Relaxed crystal structures

TiMnCoNiSb2 (R3m), relaxed in r2SCAN:
{"group": "R3m", "cell": {"a": 4.16, "c": 20.39}, "sites": [["Ti", "3a", 0, 0, 0], ["Mn", "3a", 0, 0, 0.5018], ["Ni", "3a", 0, 0, 0.1247], ["Co", "3a", 0, 0, 0.6281], ["Sb", "3a", 0, 0, 0.2518], ["Sb", "3a", 0, 0, 0.7519]]}
